Relaxed structures from a DFT study of interstitial Cl in B4C (Cm)

They can include metastable forms and reference structures, such as a clean host or a free molecule. Learned potentials proposed many of the starting structures, and made any amorphous part.

A periodic cell (B252C63Cl, net moment 1 μB), relaxed in r2SCAN:
316
Lattice="1.4589 0 13.2618 -10.6971 -8.391 -4.4211 10.6971 -8.391 4.4211" pbc="T T T"
B -8.333 -9.124 -3.192
B -8.356 -7.399 -3.075
B -5.37 -6.983 -2.15
B -5.35 -9.679 -2.146
B -4.48 -11.204 -1.652
B -8.875 -8.378 -1.641
B -4.502 -5.575 -1.631
B -6.298 -5.578 -1.519
C -5.196 -8.328 -1.32
B -6.089 -11.061 -1.168
B -6.553 -8.423 -0.883
B -2.211 -11.191 -0.845
B -2.239 -5.599 -0.847
C -7.896 -8.412 -0.354
C -3.549 -11.194 -0.334
C -3.57 -5.591 -0.328
C -2.634 -13.989 -0.004
B -0.013 -11.195 0
B -4.374 -8.38 0.015
C -2.65 -8.396 -0.017
B -0.052 -5.628 -0.008
C -2.65 -2.798 -0.017
B 0.831 -15.309 0.524
B -3.504 -12.56 0.538
B 0.864 -12.621 0.523
B -3.515 -9.831 0.532
B 0.859 -9.77 0.521
B 0.791 -7.1 0.52
B -7.869 -7.039 0.512
B -3.517 -6.95 0.536
B -3.515 -4.231 0.531
B 0.844 -4.192 0.516
B 0.859 -1.426 0.516
B -7.889 -9.753 0.564
B 2.296 -4.954 1.243
B 2.375 -12.086 1.343
B 2.373 -10.291 1.344
B -2.025 -7.498 1.349
B -6.373 -6.494 1.344
B -2.008 -3.7 1.349
B -0.587 -15.864 1.439
B -1.997 -14.887 1.365
B -1.995 -13.089 1.358
B -0.578 -12.102 1.436
B -0.582 -10.287 1.435
B -2.005 -9.296 1.351
B -4.955 -7.48 1.445
B 2.278 -6.651 1.353
B -0.624 -6.53 1.429
B -0.603 -4.705 1.428
B -2.002 -1.898 1.351
B -0.58 -0.904 1.432
B -6.379 -10.27 1.452
B -4.955 -9.292 1.459
Cl 3.234 -2.904 2.14
B 0.919 -15.342 2.282
B -3.433 -12.566 2.285
B 0.94 -12.61 2.273
B 5.321 -12.547 2.275
B -7.832 -9.761 2.318
B -3.44 -9.815 2.282
B 0.933 -9.778 2.272
B 5.321 -9.817 2.276
B 0.861 -7.068 2.285
B -7.809 -7.018 2.268
B -3.444 -6.968 2.284
B 5.317 -6.973 2.285
B 5.457 -4.353 2.285
B -3.444 -4.22 2.278
B 0.9 -4.221 2.272
B 0.929 -1.411 2.267
B -2.556 -13.988 2.805
B 1.813 -11.191 2.79
B -2.567 -8.392 2.799
B 6.189 -8.393 2.796
B 1.753 -5.654 2.806
B -2.576 -2.798 2.796
B 0.015 -11.194 2.899
B -4.358 -8.389 2.914
B 4.4 -8.401 2.907
B -0.019 -5.622 2.906
C 1.064 -13.975 3.106
C -3.317 -11.189 3.108
C 5.449 -11.184 3.106
C -7.692 -8.377 3.117
C 1.054 -8.427 3.116
C -3.311 -5.593 3.106
C 5.57 -5.643 3.133
B 4.113 -5.38 3.113
C 1 -2.808 3.121
B -0.275 -13.978 3.588
B -4.658 -11.195 3.594
B 4.104 -11.18 3.577
B -9.032 -8.383 3.592
B -0.283 -8.407 3.594
B 8.466 -8.385 3.575
B -4.655 -5.591 3.575
B -0.337 -2.803 3.611
C 2.849 -5.574 3.98
C -1.611 -13.989 4.094
C -5.99 -11.191 4.122
C 2.764 -11.187 4.078
C -1.624 -8.389 4.089
C 7.135 -8.391 4.091
C -5.993 -5.591 4.08
C -1.665 -2.798 4.107
B 1.945 -13.989 4.418
C 3.678 -13.985 4.393
B -2.439 -11.188 4.422
C -0.702 -11.189 4.389
B 6.314 -11.186 4.427
B -6.814 -8.384 4.427
C -5.082 -8.388 4.403
B 1.959 -8.376 4.412
C 3.686 -8.382 4.387
B 10.669 -8.375 4.418
B -2.449 -5.595 4.431
C -0.723 -5.596 4.399
B 6.332 -5.624 4.455
B 1.906 -2.801 4.465
C 3.77 -2.762 4.582
B -1.561 -12.624 4.945
B 2.815 -12.549 4.941
B -1.565 -9.752 4.943
B 2.819 -9.819 4.937
B -5.941 -6.948 4.944
B 2.868 -6.911 4.889
B 2.84 -4.247 4.93
B -5.941 -9.821 4.961
B 7.188 -9.752 4.951
B -1.571 -7.03 4.95
B 7.204 -7.039 4.971
B -1.579 -4.162 4.957
B -0.051 -15.888 5.767
B 1.376 -14.901 5.846
B 1.373 -13.079 5.846
B 4.321 -13.085 5.763
B -0.044 -12.085 5.752
B -0.044 -10.281 5.753
B -4.431 -9.283 5.776
B 1.379 -9.286 5.841
B 4.326 -9.285 5.758
B -4.434 -7.484 5.768
B 1.392 -7.458 5.825
B 4.335 -7.484 5.755
B -0.05 -6.491 5.756
B -0.057 -4.693 5.762
B 4.33 -3.707 5.848
B -0.058 -0.906 5.775
B -3.003 -12.099 5.856
B 5.74 -12.095 5.856
B -3.004 -10.278 5.855
B 5.742 -10.278 5.857
B -7.388 -9.289 5.858
B -7.384 -7.471 5.852
B -3.01 -6.503 5.864
B 5.754 -6.511 5.87
B -3.014 -4.687 5.866
B 5.751 -4.694 5.877
B 1.377 -3.721 5.861
B 1.361 -1.895 5.878
B -1.474 -12.61 6.687
B 2.886 -12.561 6.69
B -5.88 -9.795 6.7
B -1.478 -9.764 6.687
B 2.89 -9.807 6.683
B 7.257 -9.765 6.699
B -5.869 -6.954 6.694
B -1.483 -7.016 6.694
B 2.898 -6.959 6.668
B 7.268 -7.021 6.713
B -1.49 -4.171 6.7
B 2.882 -4.231 6.71
B 3.759 -13.984 7.208
B -0.596 -11.187 7.196
B -4.995 -8.373 7.216
B 3.763 -8.386 7.198
B -0.612 -5.593 7.21
B 1.965 -13.986 7.318
B -2.38 -11.191 7.307
B 6.331 -11.188 7.325
B -6.802 -8.363 7.32
B 1.971 -8.382 7.307
B 10.718 -8.39 7.327
B -2.409 -5.591 7.33
B 6.345 -5.599 7.337
B 3.741 -2.801 7.275
B 1.958 -2.805 7.353
C -1.344 -13.981 7.512
C -5.718 -11.193 7.493
C 3.021 -11.183 7.511
C -1.341 -8.393 7.511
C 7.394 -8.397 7.532
C -5.743 -5.584 7.524
C 3.017 -5.605 7.526
C -1.36 -2.798 7.528
B 1.68 -11.182 7.986
B -2.679 -8.363 7.988
B 6.046 -8.391 7.992
B 1.674 -5.603 7.996
C 0.342 -11.188 8.492
C 4.707 -8.393 8.495
C -4.02 -8.341 8.484
C 0.334 -5.591 8.502
B -4.752 -11.101 8.708
B -0.484 -13.982 8.837
C 1.247 -13.985 8.813
C -3.101 -11.177 8.779
B 3.883 -11.186 8.837
C 5.615 -11.187 8.818
B -0.48 -8.39 8.833
C 1.248 -8.385 8.805
C 9.995 -8.397 8.823
C -7.558 -8.324 8.787
B -4.867 -5.575 8.841
C -3.131 -5.576 8.818
B 3.888 -5.602 8.841
C 5.62 -5.6 8.825
C 1.234 -2.803 8.831
B 8.26 -8.394 8.85
B -0.494 -2.797 8.851
B -3.993 -12.617 9.329
B -3.877 -9.715 9.325
B 0.379 -15.42 9.366
B 4.755 -12.622 9.365
B 0.391 -12.547 9.357
B 0.39 -9.827 9.352
B 4.755 -9.75 9.363
B 9.123 -9.827 9.38
B -3.988 -7.001 9.365
B 0.384 -6.954 9.362
B 4.759 -7.038 9.361
B 9.136 -6.958 9.372
B 0.378 -4.235 9.372
B 4.758 -4.169 9.383
B -3.989 -4.143 9.365
B 0.38 -1.363 9.375
B -5.392 -9.914 9.986
B -2.453 -12.081 10.15
B 1.89 -14.88 10.183
B 1.892 -13.083 10.18
B 6.263 -12.087 10.189
B -2.447 -10.273 10.184
B 6.262 -10.285 10.188
B 1.893 -9.293 10.174
B 1.891 -7.496 10.18
B -2.479 -6.476 10.179
B 6.264 -6.504 10.189
B -2.482 -4.677 10.187
B 6.267 -4.705 10.197
B 1.889 -3.703 10.193
B 1.89 -1.897 10.193
B -1.065 -14.888 10.27
B -1.048 -13.068 10.263
B 3.312 -12.095 10.27
B 3.312 -10.279 10.27
B -1.043 -9.301 10.265
B 7.685 -9.297 10.286
B -1.061 -7.484 10.266
B 7.69 -7.484 10.281
B -5.438 -6.472 10.274
B 3.314 -6.516 10.266
B 3.31 -4.698 10.277
B -1.061 -3.699 10.282
B -1.061 -1.887 10.283
B 0.45 -15.401 11.111
B 0.455 -12.559 11.107
B 4.825 -12.606 11.114
B 0.457 -9.818 11.101
B 4.823 -9.767 11.115
B 9.203 -9.814 11.125
B 0.449 -6.976 11.106
B 4.826 -7.033 11.112
B 9.211 -6.97 11.118
B 0.452 -4.221 11.12
B 4.824 -4.193 11.121
B 0.455 -1.374 11.123
B 1.324 -13.977 11.625
B 5.7 -11.185 11.633
B 1.321 -8.405 11.617
B 10.08 -8.393 11.639
B 5.697 -5.613 11.637
B 1.336 -2.8 11.638
B -0.469 -13.983 11.747
B 3.902 -11.188 11.743
B -0.471 -8.396 11.739
B 3.887 -5.632 11.74
B 8.283 -8.391 11.752
B -0.465 -2.797 11.755
C 0.586 -11.188 11.934
C 0.556 -5.605 11.927
C 4.946 -8.399 11.951
B 3.608 -13.971 12.419
B 7.992 -11.184 12.416
B 3.599 -8.408 12.422
B 8.009 -5.611 12.4
B 3.641 -2.809 12.408
C 2.265 -13.967 12.914
C 6.653 -11.182 12.919
C 2.251 -8.43 12.907
C 11.023 -8.394 12.932
C 6.671 -5.619 12.897
C 2.302 -2.809 12.926
C 3.182 -11.193 13.237
C 7.559 -8.397 13.24
C 3.106 -5.694 13.201
B 5.825 -8.398 13.267
B 6.706 -9.83 13.788
B 6.699 -6.964 13.788
B 8.214 -9.292 14.61
B 8.207 -7.49 14.6
B 5.264 -13.058 14.695
B 5.265 -9.317 14.701
B 5.24 -7.512 14.708
B 5.312 -4.431 14.735
C 11.266 -8.383 16.359

A periodic cell (B252C63Cl, charge -3), relaxed in r2SCAN with forces of up to 0.11 eV/Å left:
316
Lattice="1.4589 0 13.2618 -10.6971 -8.391 -4.4211 10.6971 -8.391 4.4211" pbc="T T T"
B -8.292 -9.275 -3.069
B -8.274 -7.467 -3.059
B -5.333 -6.975 -2.191
B -5.424 -9.699 -2.097
B -6.221 -5.408 -1.753
B -4.462 -5.531 -1.697
B -4.517 -11.154 -1.618
B -8.858 -8.414 -1.601
B -6.304 -11.173 -1.503
C -5.377 -8.314 -1.303
B -2.207 -5.599 -0.853
B -2.22 -11.172 -0.844
B -6.702 -7.853 -0.652
C -3.556 -11.175 -0.335
C -8.027 -8.54 -0.277
C -3.541 -5.545 -0.343
C -2.53 -2.731 -0.069
C -2.638 -13.966 -0.012
B -4.46 -8.361 -0.007
C -2.686 -8.366 -0.036
C -6.978 -6.482 0.047
B 0.912 -15.333 0.532
B 0.887 -12.617 0.521
B -3.503 -12.534 0.53
B -7.877 -9.839 0.514
B -3.518 -9.802 0.512
B 0.869 -9.747 0.514
B 0.873 -7.032 0.512
B -3.571 -6.929 0.536
B 0.922 -4.16 0.504
B -3.296 -4.132 0.476
B 0.902 -1.42 0.521
B -8.166 -7.321 0.725
B -1.974 -14.869 1.342
B -1.985 -13.07 1.344
B 2.406 -12.057 1.314
B 2.375 -10.275 1.341
B -2.006 -9.273 1.331
B -2.029 -7.465 1.333
B 2.387 -6.507 1.333
B 2.413 -4.708 1.336
B -1.826 -3.609 1.32
B -1.899 -1.825 1.307
B -0.54 -15.854 1.425
B -0.56 -12.094 1.427
B -6.371 -10.329 1.353
B -0.578 -10.268 1.418
B -4.947 -9.338 1.442
B -0.576 -6.487 1.416
B -0.498 -4.665 1.409
B -0.521 -0.866 1.417
B -5.037 -7.575 1.531
B -6.63 -6.836 1.576
Cl -5.564 -4.763 1.662
B 0.968 -15.361 2.282
B -3.422 -12.555 2.275
B 0.972 -12.615 2.273
B 5.269 -9.863 2.342
B -7.81 -9.843 2.281
B -3.419 -9.812 2.265
B 0.932 -9.763 2.261
B 0.943 -7.017 2.261
B 5.312 -6.976 2.282
B -3.459 -6.937 2.283
B 0.989 -4.178 2.256
B 5.322 -4.202 2.286
B -3.159 -4.145 2.267
B 0.968 -1.415 2.264
B -8.06 -7.149 2.433
B -2.534 -13.971 2.791
B 1.817 -11.169 2.795
B -2.56 -8.376 2.784
B 6.181 -8.405 2.8
B 1.835 -5.606 2.778
B -2.39 -2.716 2.778
B 0.019 -11.193 2.888
B -4.34 -8.412 2.926
B 4.392 -8.405 2.914
B 0.037 -5.588 2.885
C 1.095 -14.001 3.115
C -3.3 -11.183 3.095
C 1.076 -8.386 3.094
C 5.459 -5.589 3.104
C -3.323 -5.515 3.078
C 1.12 -2.81 3.072
C 5.363 -11.242 3.165
C -7.729 -8.573 3.207
B -4.815 -5.467 3.223
B -0.235 -13.992 3.623
B -4.645 -11.179 3.564
B -9.058 -8.371 3.592
B -0.265 -8.399 3.568
B 8.51 -8.358 3.558
B 4.116 -5.604 3.574
B -0.195 -2.776 3.598
B 3.996 -11.776 3.804
C -1.599 -13.983 4.09
B 3.722 -13.437 4.119
C -5.977 -11.209 4.087
C 2.67 -11.118 4.101
C -1.604 -8.394 4.07
C 7.172 -8.344 4.058
C -6.041 -5.667 4.062
C 2.777 -5.617 4.071
C -1.522 -2.768 4.112
B 2.035 -14.071 4.427
B -2.443 -11.186 4.422
C -0.711 -11.191 4.39
B 6.404 -11.136 4.367
B -6.805 -8.435 4.45
C -5.07 -8.411 4.407
B 1.946 -8.386 4.423
C 3.683 -8.389 4.394
B -2.471 -5.584 4.395
C -0.702 -5.593 4.37
B 6.328 -5.585 4.426
B 1.949 -2.849 4.428
C 3.685 -2.834 4.409
B -1.587 -12.624 4.947
B -1.56 -9.753 4.942
B 2.828 -9.811 4.913
B 7.279 -9.694 4.915
B -5.936 -6.97 4.932
B -1.556 -7.022 4.918
B 2.826 -6.966 4.941
B 7.212 -7.009 4.945
B 2.823 -4.271 4.945
B -1.544 -4.161 4.929
B 2.678 -12.453 4.993
B -5.924 -9.849 4.962
B 4.352 -9.294 5.746
B -0.044 -6.503 5.748
B -0.043 -4.718 5.746
B -0.117 -15.871 5.778
B -0.098 -12.095 5.752
B -0.05 -10.292 5.763
B 5.86 -10.189 5.84
B -4.42 -9.296 5.77
B -4.425 -7.498 5.751
B 4.337 -7.495 5.758
B -3.001 -6.504 5.826
B -2.992 -4.681 5.833
B 4.329 -3.731 5.77
B -0.042 -0.895 5.788
B 1.233 -14.886 5.911
B 1.278 -13.085 5.916
B -3.016 -12.091 5.857
B 6.18 -11.86 5.884
B -3.005 -10.279 5.856
B -7.359 -9.319 5.879
B 1.388 -9.303 5.853
B -7.381 -7.505 5.858
B 1.382 -7.487 5.854
B 5.765 -6.502 5.856
B 5.758 -4.692 5.86
B 1.377 -3.753 5.851
B 1.376 -1.939 5.866
B -1.511 -12.608 6.7
B -5.845 -9.823 6.709
B -1.485 -9.768 6.691
B 2.912 -9.839 6.671
B 7.378 -9.693 6.683
B -5.861 -6.98 6.675
B -1.479 -7.02 6.666
B 2.899 -6.987 6.691
B 7.29 -6.991 6.693
B 2.894 -4.264 6.693
B -1.466 -4.176 6.672
B 2.685 -12.62 6.766
B -0.619 -11.196 7.218
B -4.974 -8.392 7.209
B 3.778 -8.409 7.197
B -0.6 -5.602 7.189
B 3.767 -2.846 7.214
B 3.513 -14.146 7.324
B -2.412 -11.181 7.333
B 6.532 -11.085 7.347
B -6.765 -8.395 7.334
B 1.983 -8.414 7.315
B 10.737 -8.38 7.322
B -2.384 -5.597 7.283
B 6.362 -5.59 7.327
B 1.972 -2.846 7.319
B 1.831 -14.039 7.424
C -1.384 -13.984 7.535
C -5.708 -11.201 7.528
C 3.058 -11.195 7.497
C -1.351 -8.388 7.506
C 7.431 -8.348 7.52
C -5.719 -5.596 7.473
C 3.038 -5.625 7.527
C -1.324 -2.807 7.509
B 1.683 -11.428 7.825
B -2.691 -8.39 7.991
B 6.078 -8.387 7.976
B 1.689 -5.612 7.977
C 0.37 -11.218 8.477
C -4.026 -8.388 8.497
C 4.739 -8.396 8.484
C 0.35 -5.597 8.481
C -3.129 -11.175 8.834
B 3.913 -11.205 8.796
C 5.678 -11.191 8.789
B -9.2 -8.374 8.836
C -7.473 -8.379 8.824
B -0.473 -8.4 8.825
C 1.259 -8.41 8.802
C 9.997 -8.383 8.829
B -4.818 -5.567 8.765
C -3.08 -5.575 8.752
B 3.904 -5.609 8.843
C 5.636 -5.601 8.821
B -0.457 -2.792 8.831
C 1.271 -2.802 8.806
B -0.543 -13.986 8.884
C 1.157 -13.999 8.87
B -4.852 -11.181 8.859
B 8.27 -8.38 8.852
B 4.764 -12.67 9.316
B 0.403 -9.858 9.333
B 4.779 -9.765 9.336
B -3.95 -7.004 9.331
B 0.403 -6.962 9.347
B 0.416 -4.232 9.349
B -3.905 -4.127 9.259
B 0.335 -15.422 9.402
B -3.986 -12.615 9.381
B 0.349 -12.55 9.378
B 9.158 -9.809 9.381
B -3.996 -9.732 9.391
B 4.775 -7.043 9.362
B 9.109 -6.948 9.38
B 4.774 -4.172 9.368
B 0.394 -1.347 9.356
B -2.448 -6.476 10.149
B -2.415 -4.664 10.114
B 1.871 -14.897 10.202
B 1.875 -13.091 10.185
B -2.488 -12.063 10.206
B 3.323 -12.105 10.235
B 6.279 -12.1 10.155
B -2.499 -10.256 10.211
B 3.329 -10.289 10.24
B 6.278 -10.298 10.163
B 1.902 -9.303 10.164
B 1.904 -7.501 10.173
B 6.271 -6.503 10.19
B -5.382 -6.446 10.209
B 6.274 -4.701 10.191
B -1.01 -3.699 10.249
B 1.918 -3.701 10.174
B 1.92 -1.9 10.168
B -1.091 -14.893 10.315
B -1.082 -13.067 10.307
B -5.434 -10.271 10.288
B -1.05 -9.299 10.259
B 7.692 -9.307 10.27
B -1.041 -7.478 10.251
B 7.676 -7.495 10.284
B 3.329 -6.516 10.27
B 3.332 -4.696 10.27
B -1.037 -1.889 10.269
B 0.445 -15.403 11.14
B 0.451 -12.558 11.123
B 4.838 -12.617 11.071
B 0.459 -9.815 11.097
B 4.838 -9.773 11.089
B 9.213 -9.811 11.121
B 0.47 -6.968 11.098
B 4.841 -7.029 11.115
B 9.17 -6.972 11.133
B 0.484 -4.217 11.099
B 4.844 -4.181 11.118
B 0.496 -1.368 11.094
B 1.334 -13.981 11.643
B 5.714 -11.19 11.597
B 1.333 -8.394 11.616
B 5.714 -5.603 11.637
B 1.371 -2.795 11.611
B 3.918 -11.193 11.717
B -0.473 -8.381 11.731
B 10.06 -8.382 11.65
B 3.924 -5.606 11.738
B -0.403 -2.775 11.714
B -0.469 -13.974 11.767
B 8.269 -8.402 11.758
C 0.58 -11.181 11.938
C 4.968 -8.406 11.939
C 0.599 -5.591 11.927
B 3.646 -13.979 12.402
B 8.022 -11.162 12.374
B 3.623 -8.409 12.41
B 7.976 -5.591 12.434
B 3.648 -2.779 12.416
C 2.308 -13.976 12.917
C 6.683 -11.142 12.86
C 2.281 -8.389 12.908
C 10.99 -8.372 12.945
C 6.644 -5.595 12.942
C 2.309 -2.786 12.914
C 3.187 -11.177 13.218
B 1.478 -5.589 13.245
C 3.211 -5.603 13.226
B 1.456 -11.182 13.254
B 5.833 -8.404 13.273
C 7.558 -8.4 13.257
B 6.702 -9.84 13.807
B 6.698 -6.963 13.799
B 5.334 -12.995 14.547
B 8.2 -9.32 14.638
B 8.2 -7.507 14.624
B 5.259 -9.311 14.709
B 5.26 -7.496 14.7
B 5.275 -3.701 14.704
B 6.896 -12.472 15.411
C 11.315 -8.399 16.364

A periodic cell (B252C63Cl, charge +1), relaxed in r2SCAN:
316
Lattice="1.4589 0 13.2618 -10.6971 -8.391 -4.4211 10.6971 -8.391 4.4211" pbc="T T T"
B -8.306 -9.276 -3.094
B -8.316 -7.477 -3.091
B -5.378 -9.755 -2.154
B -5.379 -7.002 -2.162
B -4.507 -11.182 -1.636
B -8.869 -8.385 -1.639
B -4.505 -5.578 -1.641
B -6.293 -11.178 -1.526
B -6.3 -5.581 -1.537
C -5.245 -8.375 -1.329
B -6.587 -8.386 -0.852
B -2.243 -11.184 -0.841
B -2.22 -5.584 -0.843
C -3.575 -11.183 -0.333
C -7.924 -8.389 -0.346
C -3.561 -5.585 -0.34
C -2.646 -13.994 -0.024
B -0.05 -11.188 0.018
B -4.381 -8.375 0.001
C -2.655 -8.38 -0.019
B 0 -5.589 -0.001
C -2.646 -2.801 -0.016
B 0.863 -15.343 0.519
B -3.502 -12.551 0.522
B 0.846 -12.621 0.525
B -3.517 -9.819 0.525
B -7.869 -9.746 0.52
B 0.828 -9.749 0.539
B -7.875 -7.03 0.519
B 0.874 -7.028 0.51
B -3.502 -6.942 0.531
B -3.509 -4.237 0.539
B 0.878 -4.156 0.516
B 0.88 -1.432 0.513
B -1.999 -14.895 1.345
B -1.998 -13.095 1.346
B 2.365 -12.081 1.327
B -6.357 -10.271 1.34
B 2.359 -10.284 1.336
B -2.008 -9.287 1.344
B -6.37 -6.485 1.343
B 2.403 -6.497 1.31
B 2.399 -4.695 1.315
B -0.575 -15.881 1.432
B -0.589 -12.103 1.446
B -4.949 -9.281 1.436
B -4.945 -7.465 1.441
B -1.99 -7.484 1.351
B -0.552 -6.505 1.434
B -0.557 -4.689 1.445
B -1.997 -3.708 1.359
B -1.994 -1.903 1.358
B -0.564 -0.918 1.431
B -0.599 -10.282 1.452
B 5.321 -12.546 2.249
B 0.988 -7.028 2.243
B 0.943 -15.36 2.267
B -3.427 -12.566 2.269
B 0.94 -12.615 2.269
B -7.8 -9.76 2.269
B -3.436 -9.811 2.272
B 0.936 -9.772 2.276
B 5.317 -9.82 2.255
B -7.807 -7.011 2.271
B -3.428 -6.963 2.288
B 5.33 -6.971 2.264
B -3.439 -4.219 2.308
B 0.981 -4.18 2.257
B 5.318 -4.214 2.265
B 0.971 -1.421 2.258
B -2.56 -13.993 2.789
B 1.814 -11.193 2.783
B -2.553 -8.398 2.791
B 6.198 -8.401 2.779
B 1.868 -5.602 2.759
B -2.54 -2.809 2.814
B 0.016 -11.199 2.911
B -4.349 -8.383 2.906
B 4.406 -8.396 2.89
B 0.106 -5.631 2.878
C 1.071 -13.988 3.092
C -3.296 -11.191 3.09
C 5.455 -11.186 3.094
C -7.676 -8.384 3.096
C 1.11 -8.387 3.08
C 5.469 -5.593 3.085
C 1.163 -2.803 3.068
C -3.255 -5.6 3.156
B -0.234 -8.451 3.534
B -0.176 -2.786 3.507
B -0.272 -13.993 3.567
B -4.636 -11.178 3.572
B 4.109 -11.192 3.562
B -9.022 -8.39 3.569
B 8.48 -8.392 3.571
B -4.614 -5.555 3.604
B 4.131 -5.599 3.562
C -1.566 -8.462 4.05
C -1.609 -14 4.078
C -5.972 -11.164 4.082
C 2.77 -11.196 4.066
C 7.142 -8.399 4.078
C 2.796 -5.597 4.067
C -5.98 -5.536 4.079
C -1.494 -2.846 4.058
B 1.94 -13.993 4.412
C 3.674 -13.98 4.384
B -2.433 -11.204 4.415
C -0.696 -11.215 4.401
B 6.324 -11.192 4.42
B -6.802 -8.369 4.413
C -5.069 -8.372 4.389
B 1.971 -8.4 4.399
C 3.696 -8.4 4.381
B -2.236 -5.717 4.37
C -0.533 -5.697 4.369
B 6.325 -5.595 4.415
B 1.987 -2.8 4.412
C 3.709 -2.786 4.393
B -1.565 -12.642 4.943
B 2.807 -12.552 4.932
B -5.931 -9.806 4.94
B -1.545 -9.789 4.937
B 2.832 -9.835 4.927
B 7.198 -9.755 4.95
B -1.433 -7.137 4.925
B 2.838 -6.961 4.923
B 7.189 -7.036 4.942
B -5.919 -6.924 4.934
B -1.251 -4.29 4.886
B 2.874 -4.229 4.931
Cl -3.353 -3.57 5.471
B 4.338 -7.496 5.746
B -0.054 -15.898 5.76
B 1.372 -14.905 5.846
B 1.365 -13.093 5.843
B 4.315 -13.076 5.758
B -3.008 -12.102 5.846
B -0.054 -12.11 5.766
B -3.001 -10.285 5.844
B -0.041 -10.309 5.762
B 5.751 -10.279 5.849
B -7.374 -9.277 5.847
B -4.419 -9.281 5.757
B 1.385 -9.309 5.829
B 4.333 -9.296 5.757
B -7.371 -7.454 5.843
B -4.397 -7.484 5.75
B 1.426 -7.522 5.836
B -2.88 -6.619 5.827
B 0.057 -6.577 5.752
B 5.749 -6.502 5.847
B 0.147 -4.789 5.776
B 5.762 -4.683 5.849
B 1.461 -3.722 5.846
B 4.365 -3.679 5.759
B 1.384 -1.903 5.845
B -0.054 -0.92 5.763
B 5.741 -12.099 5.862
B -2.558 -4.978 5.87
B -1.496 -12.627 6.689
B 2.87 -12.56 6.678
B -5.858 -9.79 6.688
B -1.481 -9.793 6.687
B 2.88 -9.806 6.668
B 7.263 -9.767 6.709
B -1.381 -7.096 6.695
B 2.906 -6.968 6.671
B 7.255 -7.018 6.693
B -5.846 -6.933 6.676
B -1.234 -4.267 6.707
B 2.945 -4.211 6.683
B 3.763 -13.971 7.201
B -0.627 -11.207 7.209
B -4.975 -8.368 7.202
B 3.758 -8.377 7.183
B -0.449 -5.681 7.219
B 3.791 -2.782 7.206
B 1.959 -13.982 7.32
B -2.417 -11.199 7.315
B 6.28 -11.152 7.335
B -6.776 -8.365 7.314
B 1.971 -8.395 7.313
B 10.725 -8.401 7.32
B 6.342 -5.59 7.321
B 1.995 -2.801 7.319
B -2.245 -5.679 7.365
C -1.369 -14.002 7.513
C -5.731 -11.164 7.51
C 2.91 -11.172 7.474
C -1.338 -8.439 7.525
C 7.364 -8.391 7.527
C 3.057 -5.588 7.488
C -5.747 -5.543 7.492
C -1.347 -2.869 7.494
B 1.577 -11.18 7.962
B -2.685 -8.415 7.995
B 6.015 -8.365 7.998
B 1.744 -5.609 8.024
C 0.276 -11.191 8.531
C -4.027 -8.381 8.491
C 4.663 -8.325 8.484
C 0.416 -5.618 8.544
B -0.509 -13.996 8.839
C 1.223 -13.981 8.813
B -4.863 -11.176 8.832
C -3.132 -11.185 8.809
B 3.698 -11.11 8.825
C 5.346 -11.038 8.767
C -7.505 -8.377 8.805
C 1.227 -8.392 8.822
B 8.248 -8.403 8.836
C 9.988 -8.413 8.811
B -4.85 -5.57 8.804
C -3.09 -5.596 8.798
B 3.889 -5.569 8.833
C 5.621 -5.576 8.814
B -0.484 -2.809 8.833
C 1.253 -2.8 8.808
B -0.498 -8.397 8.854
B 4.537 -12.574 9.34
B -3.984 -7.019 9.346
B -3.982 -4.136 9.323
B 0.378 -15.426 9.359
B -3.995 -12.615 9.358
B 0.335 -12.555 9.371
B 9.145 -9.854 9.353
B 0.338 -9.828 9.382
B -3.99 -9.744 9.358
B 4.573 -9.631 9.363
B 0.389 -6.967 9.383
B 4.748 -6.989 9.359
B 9.137 -6.969 9.359
B 0.4 -4.238 9.369
B 4.763 -4.135 9.359
B 0.388 -1.364 9.354
B 1.885 -14.874 10.18
B 1.822 -13.077 10.187
B -2.491 -12.086 10.179
B 5.744 -11.757 10.172
B -2.49 -10.283 10.18
B 6.025 -10.035 10.244
B 1.808 -9.268 10.198
B 1.878 -7.487 10.205
B -5.432 -6.485 10.245
B -2.483 -6.48 10.178
B 6.264 -6.482 10.183
B -2.476 -4.676 10.169
B 6.268 -4.684 10.18
B 1.899 -3.679 10.183
B 1.897 -1.883 10.181
B -1.068 -14.907 10.27
B -1.089 -13.093 10.275
B 3.162 -12.042 10.277
B -5.432 -10.269 10.264
B 3.167 -10.225 10.281
B -1.089 -9.285 10.284
B 7.63 -9.266 10.275
B -1.073 -7.471 10.273
B 7.692 -7.474 10.268
B 3.304 -6.477 10.272
B 3.316 -4.659 10.264
B -1.049 -3.707 10.268
B -1.059 -1.894 10.259
B 0.451 -15.411 11.11
B 0.412 -12.568 11.122
B 4.66 -12.542 11.139
B 0.41 -9.806 11.13
B 9.194 -9.844 11.104
B 4.624 -9.651 11.146
B 0.437 -6.961 11.125
B 4.816 -6.974 11.11
B 9.211 -6.981 11.108
B 0.465 -4.214 11.116
B 4.834 -4.146 11.105
B 0.454 -1.373 11.107
B 1.311 -13.984 11.63
B 1.29 -8.386 11.645
B 10.078 -8.411 11.626
B 5.704 -5.572 11.626
B 1.336 -2.788 11.629
B -0.481 -13.997 11.746
B 5.503 -11.055 11.688
B 8.282 -8.4 11.74
B 3.905 -5.562 11.729
B -0.462 -2.798 11.744
B 3.761 -11.122 11.771
B -0.494 -8.377 11.752
C 0.555 -11.188 11.945
C 0.582 -5.584 11.946
C 4.904 -8.304 11.977
B 7.977 -11.191 12.344
B 3.611 -13.98 12.42
B 3.569 -8.348 12.449
B 7.986 -5.593 12.411
B 3.624 -2.787 12.411
C 6.622 -11.163 12.841
C 2.268 -13.98 12.917
C 2.23 -8.399 12.933
C 11.031 -8.396 12.912
C 6.649 -5.586 12.919
C 2.286 -2.794 12.917
C 7.561 -8.389 13.223
C 3.195 -5.588 13.217
C 3.116 -11.169 13.25
B 5.827 -8.377 13.254
B 1.456 -0.001 13.254
B 6.706 -9.819 13.757
B 6.708 -6.95 13.778
B 8.213 -9.302 14.587
B 8.215 -7.501 14.594
B 5.266 -13.057 14.663
B 5.256 -9.302 14.677
B 5.274 -7.483 14.686
B 5.265 -3.696 14.681
C 11.282 -8.392 16.356
